Relaxed surfaces of Cu3GeTe4 (I-42m)

Miller indices refer to the conventional cell with roughly a = 5.9 Å, c = 11.9 Å. A slab's termination, or an adsorbate's site, needn't be the most stable one. Unless it was free, the lattice is the bulk crystal's, which may come from another functional.

A (001) slab (9 Cu, 3 Ge and 12 Te atoms), relaxed in r2SCAN+rVV10:
24
Lattice="5.9075 0 0 0 5.9075 0 0 0 31.9736" pbc="T T F"
Te 4.349 1.363 8.435
Te 1.584 4.506 8.435
Cu 5.37 3.49 9.284
Ge 2.898 2.877 9.989
Cu 5.882 5.848 9.968
Te 1.381 1.361 11.579
Te 4.441 4.418 11.62
Cu 5.899 2.894 13.016
Cu 2.899 5.887 13.025
Te 4.385 1.45 14.443
Te 1.511 4.319 14.448
Cu 2.947 2.881 15.976
Ge 5.901 5.839 15.976
Te 1.509 1.45 17.509
Te 4.384 4.319 17.504
Cu 5.904 2.894 18.936
Cu 2.995 5.887 18.927
Te 1.454 4.418 20.332
Te 4.514 1.361 20.373
Ge 2.997 2.877 21.964
Cu 0.012 5.848 21.984
Cu 0.525 3.49 22.668
Te 1.546 1.363 23.517
Te 4.31 4.506 23.517

A (001) slab (18 Cu, 6 Ge and 24 Te atoms), relaxed in r2SCAN+rVV10 with the first 24 atoms held:
48
Lattice="8.3545 0 0 0 8.3545 0 0 0 30.445" pbc="T T F"
Ge 0 0 11.506
Cu 4.177 0 11.506
Cu 0 4.177 11.506
Ge 4.177 4.177 11.506
Te 2.146 0 13.035
Te 6.209 0 13.035
Te 2.031 4.177 13.035
Te 6.323 4.177 13.035
Cu 2.089 2.089 14.458
Cu 6.266 2.089 14.458
Cu 2.089 6.266 14.458
Cu 6.266 6.266 14.458
Te 0 2.031 15.882
Te 4.177 2.146 15.882
Te 4.177 6.209 15.882
Te 0 6.323 15.882
Cu 0 0 17.41
Ge 4.177 0 17.41
Ge 0 4.177 17.41
Cu 4.177 4.177 17.41
Te 2.031 0 18.939
Te 6.323 0 18.939
Te 2.146 4.177 18.939
Te 6.209 4.177 18.939
Te 1.413 0 7.147
Te 6.947 0 7.143
Te 2.764 4.177 7.147
Te 5.585 4.177 7.143
Cu 2.089 2.089 8.493
Cu 6.266 2.089 8.488
Cu 2.089 6.266 8.493
Cu 6.266 6.266 8.488
Te 4.179 1.971 9.979
Te 8.353 2.206 9.979
Te 8.353 6.148 9.979
Te 4.179 6.384 9.979
Cu 2.089 2.089 20.311
Cu 2.089 6.266 20.311
Cu 6.266 2.089 20.534
Cu 6.266 6.266 20.534
Cu 5.198 0 21.395
Cu 7.334 4.177 21.395
Te 0.175 2.028 21.989
Te 4.002 2.149 21.989
Te 4.002 6.205 21.989
Te 0.175 6.326 21.989
Ge 7.089 0 22.872
Ge 5.443 4.177 22.872

A (112) slab (9 Cu, 3 Ge and 12 Te atoms), relaxed in r2SCAN+rVV10 with the first 8 atoms held:
24
Lattice="7.2328 0 0 0 8.3545 0 0 0 21.9631" pbc="T T F"
Te 1.16 2.031 10.54
Te 1.16 6.323 10.54
Te 4.829 0 10.647
Te 4.895 4.177 10.554
Cu 2.408 0 11.423
Cu 6.024 2.089 11.423
Ge 2.408 4.177 11.423
Cu 6.024 6.266 11.423
Te 3.667 2.117 7.035
Te 3.667 6.237 7.035
Te 0.092 0 7.129
Te 0.062 4.177 7.453
Ge 4.852 0 8.017
Cu 1.302 2.066 7.998
Cu 4.862 4.177 8.004
Cu 1.302 6.289 7.998
Te 2.205 0 13.958
Te 6.013 2.016 13.975
Te 6.013 6.338 13.975
Te 2.406 4.177 14.065
Cu 7.171 4.177 14.22
Cu 3.578 2.009 14.257
Cu 3.578 6.345 14.257
Ge 7.156 0 15.35

A (101) slab (18 Cu, 6 Ge and 24 Te atoms), relaxed in r2SCAN+rVV10:
48
Lattice="5.9075 0 0 0 13.2042 0 0 0 30.1099" pbc="T T F"
Te 1.567 4.755 7.743
Te 4.465 11.258 7.777
Te 1.487 0.673 8.853
Te 4.382 7.186 8.936
Cu 2.561 2.933 9.017
Cu 5.495 9.415 9.089
Ge 0.067 5.282 9.732
Cu 0.071 11.84 9.842
Ge 2.933 11.874 9.751
Te 4.52 3.172 10.506
Te 1.579 9.683 10.553
Cu 0.107 1.141 10.935
Cu 3.18 7.727 11.066
Te 1.539 5.961 11.841
Te 4.395 12.611 11.873
Cu 0 10.605 12.311
Cu 2.986 3.935 12.372
Te 1.485 1.949 12.975
Te 4.513 8.566 13.053
Cu 0.023 6.589 13.738
Cu 2.888 0.044 13.824
Te 1.417 11.275 14.344
Te 4.382 4.689 14.366
Ge 5.896 2.639 15.042
Ge 2.942 9.238 15.068
Te 1.429 7.188 15.744
Te 4.37 0.602 15.765
Cu 5.842 11.834 16.285
Cu 2.976 5.288 16.371
Te 1.559 3.312 17.057
Te 4.438 9.928 17.135
Cu 0.032 7.942 17.738
Cu 2.954 1.273 17.799
Te 1.442 12.471 18.237
Te 4.492 5.917 18.269
Cu 0.227 4.15 19.043
Cu 3.061 10.737 19.175
Te 4.533 2.195 19.557
Te 1.566 8.705 19.604
Cu 3.024 0.038 20.268
Ge 5.887 0.003 20.359
Ge 3.021 6.596 20.378
Cu 2.542 2.462 21.021
Cu 5.515 8.945 21.093
Te 1.428 4.691 21.174
Te 4.441 11.204 21.257
Te 1.511 0.619 22.333
Te 4.521 7.122 22.367

A (110) slab (9 Cu, 3 Ge and 12 Te atoms), relaxed in r2SCAN+rVV10 with the first 8 atoms held:
24
Lattice="7.2328 0 0 -2.4077 6.8203 0 0 0 24.7603" pbc="T T F"
Ge 0 0 11.307
Te -0.009 2.635 11.307
Cu 2.413 3.41 11.307
Te 2.338 5.951 11.307
Te 3.66 2.527 13.339
Cu 3.616 0 13.396
Cu -1.204 3.41 13.396
Te -1.16 5.937 13.453
Te -0.121 2.629 6.889
Te 2.306 6.059 6.889
Cu 6.823 0.29 7.725
Ge 2.069 3.653 7.678
Cu -1.133 3.379 9.133
Cu 1.262 6.764 9.133
Te -1.164 5.941 9.188
Te 3.702 2.498 9.294
Te -0.037 2.449 15.429
Te 2.503 6.04 15.429
Ge 2.426 3.401 15.504
Cu -2.244 6.705 15.651
Cu 3.369 0.267 17.047
Cu 5.695 3.555 17.047
Te 3.495 2.644 17.741
Te -1.057 5.865 17.674

A (211) slab (12 Cu, 4 Ge and 16 Te atoms), relaxed in r2SCAN+rVV10 with the first 12 atoms held:
32
Lattice="7.2328 0 0 -0.0049 11.0503 0 0 0 24.3149" pbc="T T F"
Cu 6.024 5.525 10.353
Te 3.656 6.364 10.633
Cu 4.82 1.578 10.997
Te 2.399 2.296 11.29
Cu 3.611 8.682 11.642
Te 1.243 9.477 12.029
Ge 2.408 4.735 12.286
Te 7.153 5.54 12.615
Cu 1.204 0.788 12.931
Te 6.068 1.627 13.212
Cu 7.228 7.892 13.575
Te 4.807 8.61 13.869
Te 2.37 4.096 7.358
Te 0.902 11.033 7.819
Ge 4.212 2.39 7.862
Cu 3.244 0.358 8.502
Te 6.961 7.115 8.549
Cu 1.355 2.272 8.916
Cu 1.922 6.026 8.897
Te 6.162 3.169 9.491
Ge 0.037 9.441 9.675
Te 4.771 10.243 10.086
Cu 6.174 3.903 14.328
Te 3.667 4.676 14.596
Ge 4.834 0.046 14.872
Cu 3.199 7.101 15.014
Te 2.346 0.803 15.216
Cu 1.84 3.259 15.543
Te 1.073 7.939 15.884
Cu 0.704 10.301 16.294
Te 6.914 3.411 16.718
Te 6.114 0.68 17.148

A (111) slab (18 Cu, 6 Ge and 24 Te atoms), relaxed in r2SCAN+rVV10 with the first 20 atoms held:
48
Lattice="8.3545 0 0 -4.1772 12.5261 0 0 0 25.5996" pbc="T T F"
Cu 2.089 2.087 10.593
Cu 6.266 2.087 10.593
Te -2.031 9.692 11.068
Te 2.031 9.692 11.068
Cu 0 11.133 11.578
Ge 4.177 11.133 11.578
Te 4.177 6.33 12.034
Te 0 6.292 12.142
Cu -2.089 7.653 12.562
Cu 2.089 7.653 12.562
Te 2.031 2.732 13.037
Te 6.323 2.732 13.037
Cu 0 4.173 13.547
Ge 4.177 4.173 13.547
Te 0 11.897 14.003
Te 4.177 11.858 14.111
Cu 2.089 0.694 14.531
Cu 6.266 0.694 14.531
Te -2.146 8.299 15.006
Te 2.146 8.299 15.006
Te -2.105 10.988 6.935
Te 2.106 10.988 6.936
Ge 0 11.985 7.941
Cu 4.178 11.84 8.046
Te 0 7.596 8.073
Te 4.177 7.692 8.385
Cu -2.053 9.008 8.611
Cu 2.053 9.008 8.611
Te 2.117 4.102 9.007
Te 6.237 4.101 9.007
Ge 0 5.507 9.63
Cu 4.177 5.514 9.605
Te 0 0.757 10.079
Te 4.177 0.734 10.185
Ge 0 9.722 15.523
Cu 4.177 9.784 15.678
Cu -2.011 6.07 16.025
Cu 2.012 6.069 16.024
Te 0 4.666 16.071
Te 4.177 4.857 16.126
Te 2.028 1.307 16.999
Te 6.327 1.306 17
Cu 4.178 2.518 16.952
Cu -2.108 11.486 17.803
Cu 2.113 11.485 17.803
Ge 0 2.778 17.999
Te 0.002 10.188 18.06
Te 4.18 10.204 18.145

A (213) slab (15 Cu, 5 Ge and 20 Te atoms), relaxed in r2SCAN+rVV10 with the first 16 atoms held:
40
Lattice="7.2328 0 0 2.4125 12.9874 0 0 0 24.9983" pbc="T T F"
Te 3.572 9.468 10.451
Ge 4.82 7.166 10.739
Te 7.241 11.4 11.087
Cu 8.437 9.181 11.287
Te 1.16 0.401 11.517
Cu 4.82 11.197 11.836
Te 4.895 2.468 12.094
Cu 6.024 0.225 12.384
Te 1.16 4.542 12.644
Ge 2.408 2.24 12.933
Te 4.829 6.474 13.281
Cu 6.024 4.255 13.481
Te 8.393 8.462 13.711
Cu 2.408 6.271 14.029
Te 4.895 10.529 14.288
Cu 6.024 8.286 14.578
Te 6.172 10.594 6.963
Te 2.509 12.518 7.6
Te 3.658 1.542 8.205
Cu 4.029 10.685 8.295
Ge 7.326 12.273 8.589
Cu 5.753 9.045 8.879
Te 7.268 3.333 9.038
Cu 1.307 1.184 9.104
Te 3.661 5.46 9.154
Cu 4.857 3.249 9.665
Te 7.319 7.353 9.898
Cu 1.371 5.109 10.176
Te 8.455 12.631 14.85
Ge 2.404 10.286 15.191
Cu 6.027 12.478 15.212
Te 2.498 1.671 15.518
Cu 7.26 1.619 15.697
Te 6.129 3.797 15.985
Cu 3.681 3.722 16.227
Te 2.443 5.813 16.535
Te 6.149 7.856 17.07
Cu 3.668 7.881 17.282
Ge 7.255 5.539 17.715
Te 2.176 9.794 17.675

A (103) slab (24 Cu, 8 Ge and 32 Te atoms), relaxed in r2SCAN+rVV10:
64
Lattice="5.9075 0 0 0 21.2965 0 0 0 27.363" pbc="T T F"
Te 4.676 5.48 7.236
Te 2.172 15.077 7.856
Te 4.264 9.584 8.142
Ge 4.98 3.073 8.186
Te 1.493 19.718 8.322
Cu 5.559 7.481 8.457
Cu 2.375 17.394 8.731
Te 1.657 2.905 9.03
Cu 2.513 0.539 9.195
Cu 3.255 4.927 9.289
Cu 5.434 11.486 9.27
Te 4.386 13.801 9.269
Cu 0.369 15.576 9.57
Te 1.604 6.868 9.85
Te 4.542 17.372 10.07
Ge 2.941 9.105 10.315
Ge 0.025 19.574 10.439
Te 4.461 0.441 10.793
Te 1.45 11.253 10.865
Cu 0.091 2.482 11.008
Cu 3.133 13.146 11.351
Te 4.553 4.531 11.46
Cu 0.058 6.623 11.848
Te 1.541 15.102 11.783
Cu 3.044 17.153 12.118
Te 4.501 8.642 12.424
Te 1.575 19.203 12.559
Cu 3.011 21.282 12.817
Cu 0.087 10.644 12.92
Te 1.449 1.967 13.111
Te 4.42 12.585 13.426
Ge 2.945 4.104 13.503
Te 1.466 6.243 13.937
Ge 5.899 14.725 13.86
Te 4.402 16.861 14.252
Cu 3.041 8.184 14.443
Cu 0.057 18.843 14.546
Te 4.529 20.922 14.804
Te 1.547 10.186 14.939
Cu 0.09 1.675 15.245
Cu 3.011 12.206 15.515
Te 4.495 3.726 15.58
Te 1.6 14.297 15.903
Cu 0.18 5.682 16.012
Cu 3.044 16.347 16.355
Te 4.404 7.575 16.498
Te 1.508 18.387 16.569
Ge 2.979 20.551 16.924
Ge 5.895 9.724 17.048
Te 1.588 1.456 17.293
Te 4.557 11.961 17.513
Cu 3.323 3.252 17.793
Te 1.433 5.028 18.094
Cu 2.48 7.342 18.093
Cu 0.301 13.902 18.074
Cu 5.467 18.289 18.168
Te 4.611 15.924 18.333
Cu 5.329 1.435 18.632
Cu 2.605 11.348 18.906
Te 4.447 20.407 19.041
Te 1.311 9.245 19.221
Ge 2.027 15.755 19.177
Te 5.125 3.752 19.507
Te 1.722 13.349 20.127

A (312) slab (18 Cu, 6 Ge and 24 Te atoms), relaxed in r2SCAN+rVV10 with the first 16 atoms held:
48
Lattice="7.2328 0 0 -2.4174 15.9957 0 0 0 23.6754" pbc="T T F"
Cu 1.204 1.817 10.692
Cu 2.408 5.816 10.692
Cu 3.611 9.815 10.692
Ge 4.815 13.814 10.692
Te -0.013 6.477 11.097
Te 1.243 10.598 11.104
Te 2.328 14.555 11.146
Te 6.068 2.54 11.202
Cu 4.82 0.726 12.473
Cu 6.024 4.725 12.473
Ge -0.005 8.724 12.473
Cu 1.199 12.723 12.473
Te 2.399 1.388 12.878
Te 3.656 5.508 12.886
Te 4.741 9.465 12.927
Te -1.17 13.446 12.983
Te 0.681 12.879 7.092
Te 5.94 4.709 7.337
Te 4.63 0.729 7.388
Ge 1.951 7.169 7.586
Te 0.063 8.893 7.564
Cu 2.716 12.645 8.39
Cu 0.853 5.27 8.512
Cu 3.634 15.126 8.733
Ge 4.915 2.864 8.85
Cu 6.165 6.863 8.759
Cu 0.192 11.124 8.828
Cu 1.186 14.737 8.783
Te 4.788 11.613 9.291
Te -1.159 15.68 9.294
Te 2.436 3.573 9.438
Te 3.8 7.661 9.438
Ge 2.395 3.678 14.224
Cu -1.254 15.65 14.252
Cu 3.648 7.593 14.361
Cu 5.048 11.557 14.397
Te 2.563 12.269 14.574
Te 5.956 0.311 14.736
Te -0.067 4.366 14.742
Te 1.149 8.418 14.795
Cu 0.587 10.849 15.264
Cu -0.622 6.742 15.431
Cu 5.551 2.615 15.527
Ge 2.456 14.339 16.238
Te -0.202 14.766 16.411
Te 3.668 3.836 16.554
Te 4.447 6.638 16.598
Te -1.054 12.073 16.64

A (102) slab (15 Cu, 5 Ge and 20 Te atoms), relaxed in r2SCAN+rVV10:
40
Lattice="5.9075 0 0 0 16.7047 0 0 0 22.7438" pbc="T T F"
Te 4.306 2.187 6.924
Te 4.39 6.336 6.919
Te 4.378 10.449 7.085
Te 4.658 14.748 7.093
Ge 5.557 4.248 7.717
Cu 5.567 8.357 7.744
Cu 5.524 12.558 7.746
Cu 5.528 0.234 7.817
Cu 3.218 14.646 9.143
Cu 3.074 2.099 9.198
Cu 3.164 6.257 9.178
Te 1.638 16.672 9.221
Te 1.563 8.248 9.298
Ge 3.007 10.445 9.279
Te 1.578 12.679 9.275
Te 1.603 4.215 9.391
Te 4.552 6.236 11.325
Cu 0.088 12.549 11.311
Te 4.443 2.134 11.36
Cu 0.088 4.147 11.433
Cu 0.088 8.348 11.372
Te 4.552 10.46 11.419
Te 4.443 14.563 11.384
Ge 0.096 16.701 11.372
Te 1.563 8.448 13.446
Te 1.603 12.481 13.352
Te 1.638 0.024 13.523
Te 1.578 4.018 13.468
Ge 3.007 6.252 13.465
Cu 3.074 14.597 13.545
Cu 3.218 2.05 13.601
Cu 3.164 10.439 13.565
Cu 5.528 16.462 14.927
Cu 5.524 4.138 14.998
Cu 5.567 8.339 15
Ge 5.557 12.448 15.027
Te 4.658 1.949 15.651
Te 4.378 6.247 15.659
Te 4.39 10.361 15.824
Te 4.306 14.509 15.819
